Relaxed structures from a DFT study of a Si dangling bond (backed by two Si and one O) near the interface of HfO2/SiO2 on Si(001)

They can include metastable forms and reference structures, such as a clean host or a free molecule. Learned potentials proposed many of the starting structures, and made any amorphous part.

A reaction's end (H7Hf33NO130Si122), relaxed in r2SCAN:
293
Lattice="10.8885 0 0 0 10.8885 0 1.0762 -0.3654 37.9438" pbc="T T T"
O 2.87 2.684 0.122
O 8.406 8.02 0.207
Si 4.025 3.834 0.286
Si 9.484 9.237 0.259
Si 1.57 1.735 0.415
Si 1.965 6.983 0.389
Si 3.958 9.44 0.363
Si 7.196 6.969 0.474
Si 7.514 1.808 0.569
Si 9.164 3.596 0.607
Si 0.234 8.12 1.563
Si 5.593 8.241 1.636
Si 8.475 0 1.686
Si 2.755 0.058 1.657
Si 5.662 2.761 1.657
Si 3.015 5.426 1.73
Si 0.084 2.776 1.845
Si 8.265 5.381 1.806
Si 4.246 1.368 2.982
Si 9.754 6.782 3.002
Si 1.5 9.508 3.026
Si 7.002 9.561 3.006
Si 1.545 4.142 3.084
Si 4.347 6.821 3.074
Si 9.771 1.283 3.172
Si 6.904 4.087 3.167
Si 5.615 0.013 4.371
Si 2.911 2.728 4.388
Si 8.337 2.689 4.433
Si 0.194 5.482 4.441
Si 2.912 8.173 4.377
Si 8.37 8.164 4.354
Si 5.62 5.476 4.514
Si 0.226 10.828 4.499
Si 1.586 1.359 5.792
Si 6.963 1.351 5.775
Si 4.232 4.087 5.795
Si 9.717 4.078 5.773
Si 1.556 6.838 5.776
Si 7.036 6.83 5.797
Si 4.273 9.532 5.758
Si 9.7 9.491 5.792
Si 8.338 -0.01 7.117
Si 5.62 2.728 7.127
Si 11.085 2.719 7.134
Si 2.89 5.466 7.137
Si 5.646 8.182 7.138
Si 2.936 0.006 7.157
Si 8.374 5.442 7.156
Si 11.075 8.155 7.152
Si 4.299 1.375 8.517
Si 9.698 1.353 8.477
Si 1.544 4.107 8.494
Si 6.982 4.076 8.494
Si 4.277 6.803 8.494
Si 9.729 6.8 8.531
Si 1.551 9.52 8.496
Si 7.008 9.538 8.508
Si 11.041 -0.028 9.83
Si 2.941 2.777 9.837
Si 5.676 0.021 9.869
Si 8.33 2.702 9.852
Si 5.633 5.439 9.862
Si 11.081 5.438 9.886
Si 2.933 8.174 9.858
Si 8.354 8.169 9.878
Si 1.547 1.373 11.075
Si 9.667 4.078 11.198
Si 1.569 6.814 11.222
Si 6.975 6.809 11.226
Si 4.335 9.532 11.2
Si 7.011 1.353 11.29
Si 4.303 4.098 11.275
Si 9.691 9.529 11.27
Si 2.951 0.081 12.409
Si 11.047 2.65 12.435
Si 2.951 5.509 12.609
Si 8.325 5.455 12.582
Si 5.666 8.178 12.634
Si 11.096 8.169 12.585
Si 8.316 -0.044 12.7
Si 5.663 2.723 12.663
Si 1.516 4.035 13.715
Si 1.654 9.602 13.757
Si 4.266 1.306 13.938
Si 9.774 1.319 13.933
Si 9.72 6.809 13.94
Si 7 4.114 14.038
Si 4.24 6.914 14.052
Si 6.988 9.477 14.162
Si 2.612 2.513 15.073
Si 10.927 5.177 15.079
Si 0.546 0.181 15.176
Si 8.718 2.962 15.195
Si 3.266 8.767 15.23
Si 5.081 10.395 15.249
Si 5.837 5.762 15.318
Si 8.229 7.842 15.468
O 1.555 1.389 15.623
O 9.834 4.078 15.688
O 7.047 6.761 15.776
H 0.832 5.804 16.16
O 3.048 3.334 16.408
O 8.17 2.183 16.524
O 11.187 10.246 16.578
H 5.355 -0.06 16.65
O 5.094 5.412 16.727
O 2.478 8.647 16.698
O 8.9 8.099 16.955
Si 1.274 9.359 17.547
O 6.467 3.557 17.892
Si 7.849 2.722 18.016
Si 2.583 3.384 17.957
O 10.019 5.914 17.988
O 1.058 3.977 18.079
Si 5.302 4.653 18.129
Si 9.776 7.505 18.197
O 11.215 8.244 18.236
O 9.215 3.474 18.51
O 2.676 1.897 18.562
O 3.817 4.211 18.643
Si 10.493 4.498 18.646
O 1.957 10.259 18.707
O 7.433 1.513 18.979
O 5.938 5.58 19.297
Si 2.067 0.766 19.526
O 8.995 7.742 19.63
O 0.568 1.293 19.893
O 6.667 10.079 19.987
O 10.723 4.756 20.216
Si 7.531 0.553 20.26
O 9.129 0.268 20.434
Si 6.387 5.197 20.808
O 2.934 0.594 20.875
Si 10.389 1.045 21.055
O 7.832 4.541 21.079
Si 9.198 7.999 21.223
Hf 6 8.808 21.318
O 5.287 4.162 21.44
O 6.385 6.67 21.51
O 10.371 8.961 21.578
O 7.082 1.216 21.655
O 3.256 5.767 21.663
Hf 9.72 4.475 21.826
O 10.031 2.428 21.9
O 4.147 8.241 21.879
O 9.326 6.59 22.079
O 7.861 8.58 22.056
O 2.853 3.152 22.17
Si 3.891 4.374 22.193
O 1.55 7.703 22.151
O 11.039 0.289 22.336
Si 3.015 7.194 22.368
O 5.391 10.289 22.579
Hf 3.153 1.043 22.787
O 11.295 4.823 23.143
Hf 0.693 9.243 23.12
Hf 7.586 6.647 23.332
O 2.584 9.965 23.287
Hf 6.581 0.857 23.54
O 4.907 1.969 23.585
O 1.592 1.82 23.732
O 6.473 5.018 23.817
O 3.842 4.611 23.85
O 8.863 4.874 23.95
Hf 10.437 1.548 23.957
O 8.411 1.991 24.008
O 3.348 7.218 24.044
O 5.882 7.627 24.036
Hf 4.438 9.204 24.126
Hf 1.848 3.836 24.17
Hf 10.433 6.042 24.729
O 11.464 7.838 24.658
O 10.638 10.61 24.733
O 8.733 7.463 24.785
O 6.223 10.154 24.894
Hf 7.506 3.617 25.009
Hf 5.043 5.934 24.981
O 3.721 0.344 25.056
O 11.003 3.081 25.256
O 6.584 1.68 25.548
O 1.383 5.489 25.463
Hf 4.546 2.208 25.721
O 2.72 3.018 25.896
O 5.591 4.021 25.929
Hf 2.158 7.326 26.005
O 3.719 8.78 26.029
O 6.704 6.281 26.32
O 3.763 6.033 26.503
O 8.606 9.779 26.521
O 9.794 6.004 26.605
Hf 6.821 -0.237 26.758
O 1.46 0.783 26.847
Hf 8.302 7.596 26.78
Hf 10.525 10.427 26.787
O 8.001 3.766 26.902
O 1.285 9.128 26.865
Hf 3.025 10.481 26.902
O 9.93 1.46 27.03
Hf 0.945 2.723 27.152
O 4.696 0.896 27.352
O 6.5 8.823 27.558
Hf 6.514 4.924 27.888
O 9.979 7.956 28.015
O 1.946 6.91 28.065
O 7.272 1.14 28.191
O 10.396 3.922 28.196
O 2.247 3.801 28.313
Hf 8.882 2.504 28.371
O 4.91 3.674 28.453
Hf 3.384 5.482 28.486
O 8.029 6.181 28.544
Hf 9.963 5.865 28.744
O 5.23 6.396 28.843
O 2.78 9.724 28.863
O 10.627 10.343 28.873
Hf 0.841 8.521 28.972
Hf 5.604 1.886 29.203
O 0.936 1.874 29.344
O 7.305 3.479 29.398
Hf 5.772 8.335 29.39
O 5.415 10.49 29.66
O 3.736 1.51 29.895
O 11.075 6.948 30.109
Hf 2.369 2.979 30.191
O 9.288 1.893 30.267
O 2.915 5.125 30.374
O 7.388 8.213 30.371
Hf 3.61 10.365 30.52
Hf 10.911 0.501 30.581
O 9.547 4.681 30.724
O 4.411 8.475 30.889
O 0.936 9.372 30.881
O 5.858 2.514 31.236
Hf 7.938 3.257 31.384
O 1.955 0.862 31.605
O 1.065 3.7 31.638
Si 10.588 4.518 31.939
Si 7.721 8.417 31.937
O 3.509 3.389 32.059
O 7.086 4.943 32.059
Hf 11.177 7.88 32.135
O 9.185 7.862 32.199
O 9.889 0.106 32.273
O 2.403 7.223 32.262
O 7.47 9.965 32.314
Hf 2.524 5.193 32.449
Si 4.837 2.61 32.509
O 7.814 1.722 32.62
O 11.247 5.824 32.612
O 3.225 9.845 32.701
O 6.515 7.605 32.763
Si 8.416 0.263 32.914
O 4.268 1.129 32.889
O 4.739 5.953 32.925
Si 2.756 0.481 32.995
O 9.772 3.604 33.042
Hf 4.063 7.959 32.964
Si 6.387 5.947 33.08
O 5.437 3.337 33.843
O 11.221 8.731 33.925
O 1.927 0.778 34.312
O 2.458 5.182 34.411
O 8.266 0.093 34.541
O 7.205 5.837 34.49
Si 10.002 3.454 34.701
O 3.447 7.586 34.822
O 11.515 2.888 35.052
O 8.79 2.547 35.222
O 9.287 7.46 35.207
O 3.484 2.541 35.325
O 9.67 4.927 35.258
Si 1.955 1.955 35.438
Si 5.104 2.821 35.37
Si 2.462 6.428 35.441
Si 10.785 8.131 35.35
Si 7.824 1.286 35.538
O 6.204 1.599 35.507
Si 8.507 6.058 35.451
O 11.845 6.969 35.707
H 5.891 9.404 36.114
H 8.09 8.946 36.35
O 5.425 3.81 36.626
O 10.82 9.197 36.605
H 5.581 -0.036 36.835
N 5.356 9.869 36.832
O 1.843 1.276 36.904
O 2.851 5.843 36.909
O 7.882 5.994 36.947
H 7.763 9.304 36.909
O 8.155 0.85 37.044
H 10.716 3.643 37.214
O 4.056 7.825 37.935

A reaction's end (H7Hf33NO130Si122), relaxed in r2SCAN:
293
Lattice="10.8885 0 0 0 10.8885 0 1.0762 -0.3654 37.9438" pbc="T T T"
O 2.858 2.715 0.138
O 8.308 8.107 0.195
Si 4.036 3.842 0.281
Si 9.461 9.254 0.255
Si 1.588 1.727 0.409
Si 1.994 7.032 0.358
Si 7.195 6.96 0.49
Si 4.092 9.361 0.451
Si 7.511 1.792 0.557
Si 9.181 3.572 0.598
Si 0.24 8.135 1.536
Si 2.813 0.041 1.616
Si 5.675 2.768 1.648
Si 8.482 0.01 1.702
Si 3.026 5.453 1.708
Si 0.099 2.756 1.849
Si 8.304 5.374 1.791
Si 5.633 8.174 1.755
Si 4.269 1.366 2.972
Si 9.781 6.784 2.992
Si 1.52 9.518 3
Si 7.034 9.566 3.043
Si 1.56 4.15 3.064
Si 4.334 6.786 3.131
Si 9.779 1.285 3.186
Si 6.924 4.093 3.155
Si 5.626 0.017 4.381
Si 2.925 2.729 4.371
Si 8.346 2.696 4.437
Si 0.211 5.479 4.436
Si 2.907 8.178 4.386
Si 8.402 8.157 4.365
Si 5.641 5.453 4.534
Si 0.249 10.827 4.492
Si 1.602 1.363 5.785
Si 6.977 1.354 5.781
Si 4.246 4.069 5.802
Si 9.73 4.081 5.772
Si 1.563 6.835 5.782
Si 7.054 6.827 5.801
Si 4.281 9.532 5.762
Si 9.729 9.488 5.796
Si 8.356 -0.013 7.115
Si 0.21 2.719 7.131
Si 5.633 2.719 7.139
Si 2.905 5.462 7.135
Si 5.658 8.181 7.137
Si 2.947 0.009 7.158
Si 8.389 5.44 7.161
Si 11.089 8.15 7.164
Si 4.31 1.369 8.525
Si 9.713 1.351 8.477
Si 1.557 4.105 8.494
Si 6.995 4.074 8.498
Si 4.29 6.799 8.493
Si 9.739 6.798 8.539
Si 1.566 9.52 8.5
Si 7.022 9.537 8.507
Si 11.052 -0.03 9.832
Si 2.951 2.775 9.84
Si 5.689 0.016 9.872
Si 8.343 2.698 9.854
Si 5.645 5.437 9.865
Si 11.093 5.434 9.888
Si 2.946 8.171 9.859
Si 8.363 8.168 9.882
Si 1.558 1.371 11.078
Si 9.678 4.075 11.201
Si 1.58 6.812 11.222
Si 6.984 6.807 11.229
Si 4.348 9.528 11.203
Si 7.022 1.351 11.291
Si 4.313 4.096 11.278
Si 9.702 9.528 11.272
Si 2.962 0.078 12.41
Si 11.056 2.647 12.438
Si 2.96 5.507 12.611
Si 8.334 5.452 12.584
Si 5.675 8.175 12.638
Si 11.106 8.166 12.586
Si 8.325 -0.047 12.703
Si 5.673 2.72 12.665
Si 1.524 4.033 13.716
Si 1.664 9.6 13.757
Si 4.275 1.304 13.941
Si 9.781 1.317 13.935
Si 9.729 6.807 13.941
Si 7.007 4.112 14.041
Si 4.247 6.912 14.055
Si 6.997 9.475 14.164
Si 2.619 2.512 15.074
Si 10.936 5.175 15.082
Si 0.553 0.178 15.176
Si 8.725 2.959 15.198
Si 3.273 8.766 15.234
Si 5.842 5.76 15.32
Si 5.089 10.393 15.253
Si 8.236 7.839 15.469
O 1.563 1.385 15.621
O 9.842 4.075 15.687
O 7.055 6.757 15.774
H 0.841 5.802 16.162
O 3.049 3.335 16.408
O 8.177 2.178 16.525
O 11.192 10.241 16.576
H 5.365 -0.062 16.653
O 5.094 5.415 16.727
O 2.483 8.645 16.7
O 8.906 8.098 16.954
Si 1.278 9.357 17.55
O 6.474 3.564 17.877
Si 7.852 2.722 18.016
Si 2.585 3.382 17.959
O 10.022 5.912 17.985
O 1.061 3.978 18.081
Si 5.305 4.653 18.128
Si 9.779 7.502 18.199
O 11.218 8.24 18.236
O 9.218 3.472 18.509
O 2.676 1.893 18.559
O 3.821 4.207 18.642
Si 10.495 4.498 18.65
O 1.957 10.259 18.707
O 7.424 1.519 18.979
O 5.94 5.577 19.297
Si 2.066 0.767 19.527
O 8.994 7.739 19.628
O 0.567 1.296 19.89
O 6.666 10.079 19.982
O 10.72 4.759 20.219
Si 7.529 0.554 20.258
O 9.128 0.274 20.424
Si 6.383 5.197 20.811
O 2.933 0.595 20.874
Si 10.387 1.048 21.051
O 7.827 4.54 21.08
Si 9.193 8 21.222
Hf 5.996 8.811 21.315
O 5.281 4.164 21.441
O 6.38 6.672 21.509
O 10.365 8.965 21.571
O 7.082 1.215 21.653
O 3.25 5.766 21.659
Hf 9.714 4.477 21.83
O 10.026 2.431 21.896
O 4.143 8.241 21.873
O 9.319 6.593 22.079
O 1.545 7.707 22.142
O 7.856 8.583 22.054
O 2.845 3.153 22.168
Si 3.884 4.375 22.194
O 11.037 0.292 22.331
Si 3.009 7.195 22.363
O 5.387 10.29 22.574
Hf 3.144 1.046 22.789
O 11.287 4.825 23.144
Hf 0.687 9.243 23.115
Hf 7.58 6.65 23.334
O 2.577 9.965 23.282
Hf 6.574 0.861 23.539
O 4.899 1.972 23.58
O 1.584 1.823 23.733
O 6.467 5.022 23.819
O 3.835 4.612 23.85
O 8.855 4.876 23.949
Hf 10.429 1.553 23.955
O 8.402 1.997 24.006
O 3.342 7.218 24.037
O 5.876 7.629 24.035
Hf 4.432 9.204 24.12
Hf 1.839 3.838 24.174
O 11.454 7.836 24.649
Hf 10.423 6.041 24.737
O 10.624 10.612 24.724
O 8.722 7.461 24.792
O 6.215 10.158 24.889
O 3.712 0.348 25.047
Hf 7.495 3.619 25.011
Hf 5.036 5.936 24.982
O 10.993 3.085 25.257
O 6.575 1.684 25.545
O 1.376 5.491 25.463
Hf 4.536 2.214 25.717
O 2.71 3.022 25.901
O 5.579 4.023 25.928
Hf 2.151 7.329 25.999
O 3.708 8.784 26.017
O 6.692 6.283 26.328
O 3.757 6.038 26.502
O 8.595 9.772 26.524
O 9.786 6.005 26.611
Hf 6.813 -0.239 26.755
O 1.448 0.786 26.843
Hf 8.292 7.591 26.791
Hf 10.514 10.434 26.778
O 7.983 3.771 26.905
O 1.271 9.132 26.853
Hf 3.015 10.485 26.892
O 9.911 1.465 27.021
Hf 0.935 2.728 27.161
O 4.676 0.905 27.347
O 6.472 8.833 27.557
Hf 6.5 4.931 27.901
O 9.965 7.949 28.026
O 1.939 6.914 28.052
O 7.253 1.14 28.189
O 10.377 3.925 28.202
O 2.23 3.814 28.319
Hf 8.862 2.508 28.362
O 4.896 3.683 28.462
Hf 3.376 5.489 28.487
O 8.023 6.173 28.553
Hf 9.959 5.868 28.76
O 2.795 9.695 28.841
O 5.219 6.415 28.854
O 10.612 10.346 28.856
Hf 0.835 8.523 28.959
Hf 5.58 1.876 29.206
O 0.919 1.888 29.324
O 7.29 3.475 29.406
Hf 5.755 8.361 29.4
O 5.387 10.508 29.659
O 3.707 1.515 29.9
O 11.101 6.951 30.105
Hf 2.347 2.997 30.206
O 9.271 1.886 30.26
O 7.417 8.263 30.307
O 2.906 5.142 30.373
Hf 3.567 10.366 30.516
Hf 10.892 0.517 30.557
O 9.53 4.686 30.746
O 0.957 9.406 30.848
O 4.446 8.523 30.953
O 5.85 2.476 31.244
Hf 7.931 3.239 31.385
O 1.897 0.945 31.591
O 1.056 3.734 31.642
Si 7.777 8.404 31.875
Si 10.58 4.542 31.961
O 3.513 3.42 32.056
O 7.053 4.891 32.084
O 9.241 7.865 32.126
Hf 11.244 7.909 32.135
O 9.918 0.117 32.284
O 2.407 7.265 32.29
O 7.512 9.941 32.308
Hf 2.528 5.257 32.449
Si 4.815 2.607 32.503
O 7.824 1.703 32.63
O 11.239 5.852 32.622
O 3.079 9.863 32.643
O 6.598 7.557 32.683
Si 8.442 0.249 32.913
O 4.218 1.125 32.885
Si 2.68 0.503 32.966
O 4.74 6.009 32.97
Hf 4.129 8.042 33.044
O 9.768 3.619 33.066
Si 6.39 5.945 33.074
O 5.427 3.31 33.844
O 11.178 8.733 33.941
H 5.377 10.481 34.001
O 1.893 0.798 34.311
O 2.415 5.165 34.416
N 5.334 9.532 34.364
O 8.25 0.063 34.542
O 7.169 5.841 34.507
H 6.297 9.266 34.555
Si 9.977 3.457 34.722
O 3.348 7.595 34.843
O 11.494 2.899 35.086
O 8.782 2.518 35.242
O 9.216 7.483 35.237
O 3.479 2.53 35.338
O 9.618 4.922 35.292
H 4.861 9.574 35.263
Si 1.939 1.967 35.443
Si 5.102 2.798 35.37
Si 2.388 6.419 35.434
Si 10.729 8.128 35.355
Si 7.811 1.254 35.547
O 6.187 1.558 35.502
Si 8.464 6.065 35.472
O 11.761 6.937 35.72
O 5.44 3.791 36.62
O 10.798 9.205 36.605
O 1.852 1.266 36.905
O 2.819 5.867 36.909
O 8.145 0.79 37.049
O 7.839 5.998 36.973
H 10.742 3.634 37.215
H 5.84 9.585 37.201
O 4.1 7.868 37.866

A reaction's end (H7Hf33NO130Si122), relaxed in r2SCAN:
293
Lattice="10.8885 0 0 0 10.8885 0 1.0762 -0.3654 37.9438" pbc="T T T"
O 2.744 2.848 0.178
O 8.267 8.131 0.177
Si 4.011 3.875 0.297
Si 9.439 9.259 0.26
Si 1.573 1.737 0.414
Si 1.934 7.004 0.383
Si 4.124 9.268 0.362
Si 7.196 6.944 0.487
Si 7.501 1.811 0.555
Si 9.182 3.57 0.601
Si 2.845 0.008 1.54
Si 0.197 8.124 1.549
Si 8.455 0.015 1.701
Si 5.657 2.782 1.654
Si 3.003 5.462 1.736
Si 8.305 5.37 1.794
Si 5.624 8.139 1.756
Si 0.077 2.734 1.865
Si 4.249 1.352 2.952
Si 9.758 6.781 3.011
Si 1.52 9.53 2.962
Si 7.011 9.555 3.037
Si 1.541 4.136 3.071
Si 4.314 6.79 3.148
Si 9.748 1.278 3.199
Si 6.908 4.1 3.157
Si 5.608 0.013 4.372
Si 2.912 2.713 4.366
Si 8.324 2.699 4.443
Si 0.198 5.474 4.442
Si 2.885 8.192 4.38
Si 8.38 8.157 4.372
Si 5.624 5.452 4.541
Si 0.242 10.819 4.476
Si 6.958 1.349 5.778
Si 1.586 1.356 5.781
Si 4.232 4.058 5.798
Si 9.714 4.079 5.777
Si 1.551 6.837 5.778
Si 7.035 6.827 5.808
Si 4.265 9.535 5.76
Si 9.722 9.486 5.79
Si 8.347 -0.014 7.108
Si 5.618 2.714 7.139
Si 11.086 2.715 7.129
Si 2.894 5.459 7.128
Si 5.64 8.182 7.138
Si 2.932 0.008 7.159
Si 8.374 5.44 7.164
Si 11.076 8.147 7.163
Si 9.7 1.349 8.475
Si 4.295 1.368 8.526
Si 1.545 4.105 8.489
Si 6.981 4.071 8.498
Si 4.276 6.796 8.492
Si 9.726 6.797 8.539
Si 1.553 9.517 8.499
Si 7.011 9.537 8.502
Si 11.04 -0.031 9.831
Si 2.938 2.776 9.839
Si 5.678 0.015 9.87
Si 8.332 2.697 9.852
Si 5.632 5.436 9.863
Si 11.082 5.433 9.886
Si 2.934 8.169 9.858
Si 8.351 8.168 9.88
Si 1.546 1.371 11.076
Si 9.668 4.074 11.198
Si 1.569 6.811 11.222
Si 6.973 6.806 11.226
Si 4.338 9.525 11.2
Si 7.012 1.35 11.29
Si 4.301 4.096 11.276
Si 9.69 9.528 11.271
Si 2.952 0.077 12.407
Si 11.047 2.647 12.437
Si 2.951 5.507 12.61
Si 8.325 5.453 12.58
Si 5.665 8.174 12.636
Si 11.096 8.167 12.585
Si 8.316 -0.046 12.702
Si 5.663 2.721 12.663
Si 1.515 4.032 13.715
Si 1.655 9.6 13.756
Si 4.266 1.303 13.937
Si 9.773 1.317 13.935
Si 9.72 6.807 13.938
Si 7 4.113 14.036
Si 4.239 6.911 14.054
Si 6.988 9.475 14.162
Si 2.612 2.511 15.072
Si 10.927 5.176 15.079
Si 0.547 0.18 15.176
Si 8.717 2.962 15.194
Si 3.266 8.766 15.231
Si 5.081 10.393 15.25
Si 5.837 5.76 15.318
Si 8.229 7.84 15.467
O 1.556 1.387 15.623
O 9.833 4.078 15.688
O 7.048 6.758 15.776
H 0.832 5.804 16.159
O 3.048 3.334 16.406
O 8.167 2.184 16.524
O 11.188 10.244 16.578
H 5.355 -0.061 16.651
O 5.094 5.409 16.726
O 2.479 8.646 16.699
O 8.901 8.098 16.954
Si 1.274 9.358 17.548
O 6.467 3.558 17.896
Si 7.849 2.723 18.016
Si 2.583 3.383 17.955
O 10.019 5.913 17.987
O 1.058 3.976 18.077
Si 5.301 4.654 18.129
Si 9.776 7.504 18.196
O 11.215 8.243 18.236
O 9.215 3.474 18.51
O 2.676 1.896 18.56
O 3.815 4.212 18.643
Si 10.493 4.498 18.645
O 1.956 10.259 18.707
O 7.434 1.511 18.976
O 5.936 5.583 19.296
Si 2.066 0.767 19.525
O 8.994 7.742 19.628
O 0.568 1.295 19.89
O 6.667 10.08 19.986
O 10.723 4.757 20.215
Si 7.532 0.554 20.258
O 9.13 0.27 20.433
Si 6.386 5.199 20.806
O 2.933 0.596 20.874
Si 10.389 1.047 21.052
O 7.831 4.544 21.077
Si 9.198 8.001 21.221
Hf 6 8.811 21.316
O 5.287 4.165 21.44
O 6.384 6.672 21.509
O 10.37 8.964 21.575
O 7.083 1.218 21.653
O 3.256 5.77 21.661
Hf 9.719 4.478 21.824
O 10.03 2.43 21.897
O 4.146 8.245 21.877
O 9.326 6.593 22.079
O 1.549 7.706 22.148
O 7.861 8.582 22.055
O 2.852 3.156 22.169
Si 3.891 4.378 22.192
O 11.04 0.292 22.334
Si 3.014 7.197 22.366
O 5.391 10.292 22.577
Hf 3.152 1.046 22.785
O 11.293 4.826 23.141
Hf 0.693 9.246 23.117
Hf 7.586 6.65 23.33
O 2.584 9.968 23.286
Hf 6.581 0.861 23.538
O 4.906 1.973 23.582
O 1.591 1.824 23.73
O 3.842 4.614 23.849
O 6.472 5.021 23.817
O 8.862 4.878 23.949
Hf 10.436 1.552 23.954
O 8.411 1.996 24.006
O 3.348 7.221 24.042
O 5.881 7.63 24.034
Hf 4.438 9.207 24.124
Hf 1.847 3.84 24.168
Hf 10.432 6.046 24.728
O 11.462 7.842 24.655
O 10.636 10.614 24.73
O 8.732 7.467 24.784
O 6.222 10.159 24.892
Hf 7.506 3.621 25.01
Hf 5.043 5.938 24.98
O 3.72 0.349 25.052
O 11.002 3.085 25.254
O 6.584 1.685 25.546
O 1.382 5.494 25.461
Hf 4.545 2.213 25.717
O 2.719 3.022 25.894
O 5.59 4.025 25.93
Hf 2.157 7.331 26.002
O 3.719 8.785 26.026
O 6.702 6.286 26.32
O 3.761 6.039 26.501
O 8.605 9.784 26.519
O 9.793 6.009 26.603
Hf 6.821 -0.231 26.756
O 1.459 0.788 26.842
Hf 8.301 7.601 26.779
Hf 10.525 10.432 26.783
O 7.999 3.771 26.902
O 1.285 9.134 26.861
Hf 3.024 10.487 26.898
O 9.928 1.465 27.03
Hf 0.944 2.728 27.151
O 4.694 0.903 27.349
O 6.499 8.83 27.557
Hf 6.514 4.93 27.889
O 9.979 7.961 28.011
O 1.945 6.917 28.062
O 7.271 1.145 28.191
O 10.395 3.928 28.196
O 2.247 3.81 28.308
Hf 8.881 2.51 28.371
O 4.91 3.682 28.457
Hf 3.384 5.491 28.484
O 8.028 6.187 28.544
Hf 9.961 5.871 28.743
O 5.229 6.405 28.841
O 2.781 9.729 28.858
O 10.628 10.347 28.869
Hf 0.842 8.526 28.97
Hf 5.603 1.891 29.203
O 0.94 1.882 29.336
O 7.306 3.484 29.401
Hf 5.769 8.344 29.389
O 5.411 10.498 29.659
O 3.734 1.519 29.895
O 11.071 6.957 30.107
Hf 2.368 2.991 30.187
O 9.292 1.898 30.266
O 2.909 5.139 30.37
O 7.383 8.22 30.37
Hf 3.605 10.372 30.517
Hf 10.914 0.507 30.571
O 9.542 4.686 30.727
O 4.407 8.484 30.891
O 0.945 9.378 30.877
O 5.863 2.515 31.237
Hf 7.938 3.261 31.388
O 1.955 0.871 31.601
O 1.064 3.71 31.633
Si 10.587 4.527 31.939
Si 7.716 8.416 31.939
O 3.509 3.402 32.05
O 7.079 4.943 32.066
Hf 11.171 7.891 32.135
O 9.179 7.857 32.194
O 9.894 0.091 32.254
O 2.398 7.235 32.259
O 7.467 9.964 32.317
Hf 2.521 5.205 32.447
Si 4.836 2.625 32.504
O 7.831 1.721 32.623
O 11.246 5.836 32.607
O 3.228 9.859 32.706
O 6.51 7.602 32.76
Si 8.428 0.256 32.907
O 4.266 1.146 32.891
O 4.728 5.961 32.932
Si 2.755 0.496 32.99
O 9.779 3.615 33.049
Hf 4.059 7.965 32.962
Si 6.38 5.948 33.088
O 5.429 3.368 33.832
O 11.187 8.736 33.929
O 1.928 0.795 34.309
O 2.442 5.21 34.409
O 8.312 0.081 34.535
O 7.189 5.833 34.501
Si 10.021 3.477 34.708
O 3.414 7.622 34.822
O 11.542 2.921 35.052
O 8.837 2.54 35.24
O 9.242 7.484 35.242
O 3.514 2.525 35.33
O 9.661 4.946 35.258
O 6.25 1.604 35.413
Si 1.97 1.972 35.437
Si 5.134 2.815 35.354
Si 2.434 6.455 35.44
Si 10.745 8.148 35.358
Si 7.858 1.281 35.517
Si 8.485 6.068 35.467
O 11.815 6.99 35.715
H 5.571 9.658 36.072
O 5.451 3.774 36.632
O 10.792 9.221 36.609
N 6.041 9.208 36.844
O 1.853 1.281 36.897
O 2.83 5.861 36.904
H 7.013 9.482 36.867
O 8.162 0.816 37.028
O 7.877 5.957 36.968
H 10.746 3.627 37.215
H 5.832 0.626 37.387
H 5.418 0.925 37.922
O 4 7.867 37.927
